Relaxed structures: Si0.96875Sn0.03125/Si0.375Ge0.625 on Si(001)

Each layer is strained to the substrate's lattice, and an alloy is one quasirandom cell.

A superlattice of the two layers (Ge28Si67Sn), relaxed in r2SCAN:
96
Lattice="7.682 0 0 0 7.682 0 0 0 33.4367" pbc="T T T"
Si 7.672 3.842 0.703
Si 3.848 3.867 0.689
Si 3.855 7.655 0.678
Si 7.666 7.679 0.691
Si 1.922 0 2.003
Si 1.922 3.84 2.05
Si 5.758 3.852 2.07
Si 5.758 7.67 2.066
Si 1.925 1.89 3.382
Si 5.756 1.919 3.425
Si 1.919 5.791 3.383
Si 5.762 5.762 3.446
Si 0.022 1.896 4.763
Si 3.819 1.896 4.771
Si 0.026 5.785 4.775
Si 3.814 5.785 4.774
Si 0.118 3.838 6.069
Si 3.723 3.84 6.071
Si 0.003 0.002 6.18
Si 3.838 0 6.182
Si 1.92 3.84 7.542
Sn 5.762 3.841 7.55
Si 1.92 0.001 7.551
Si 5.762 0 7.559
Si 1.921 1.918 8.919
Si 1.921 5.764 8.918
Si 5.762 1.804 9.032
Si 5.762 5.878 9.031
Si 0.027 1.899 10.329
Si 3.815 1.899 10.33
Si 0.026 5.784 10.33
Si 3.816 5.784 10.331
Si 0.034 0.001 11.712
Si 3.808 0.001 11.714
Si 0.005 3.841 11.67
Si 3.837 3.84 11.672
Si 5.763 0.004 13.035
Si 1.92 3.842 13.049
Si 5.763 3.838 13.031
Si 1.92 -0.001 13.095
Si 1.919 1.928 14.428
Si 5.765 1.921 14.406
Si 1.921 5.755 14.432
Si 5.762 5.762 14.389
Si 3.846 1.921 15.775
Si 7.679 1.921 15.785
Si 3.858 5.763 15.771
Si 7.667 5.763 15.771
Si 3.85 3.844 17.119
Si 7.676 3.85 17.125
Si 3.867 7.681 17.138
Si 7.658 7.675 17.145
Si 5.76 0.016 18.529
Ge 5.76 3.823 18.532
Ge 1.925 3.875 18.518
Ge 1.924 7.649 18.532
Ge 1.918 1.928 19.948
Si 5.764 1.896 19.922
Si 1.945 5.755 19.973
Ge 5.738 5.788 19.959
Ge 3.876 1.922 21.354
Ge 7.647 1.922 21.367
Ge 0.027 5.759 21.378
Si 3.818 5.759 21.367
Ge 0.007 0.004 22.827
Ge 7.656 3.836 22.847
Ge 3.866 3.863 22.805
Ge 3.835 7.66 22.784
Ge 5.749 7.674 24.249
Ge 1.935 0.029 24.275
Ge 1.934 3.813 24.276
Si 5.748 3.848 24.25
Si 1.951 1.917 25.706
Ge 5.73 1.948 25.676
Ge 5.733 5.734 25.683
Ge 1.947 5.766 25.712
Ge 0.022 1.92 27.107
Si 3.82 1.921 27.105
Si 3.852 5.762 27.128
Ge 7.67 5.762 27.132
Si 3.866 0.005 28.478
Si 7.656 0.003 28.528
Si 0.005 3.839 28.513
Si 3.835 3.837 28.463
Si 5.748 0.026 29.887
Ge 5.748 3.811 29.879
Ge 1.934 3.872 29.898
Ge 1.933 7.651 29.89
Ge 1.925 1.919 31.32
Si 5.753 1.9 31.287
Si 1.95 5.763 31.338
Ge 5.728 5.782 31.297
Ge 3.878 1.919 32.741
Ge 7.642 1.92 32.729
Ge 0.013 5.76 32.724
Si 3.828 5.761 32.734
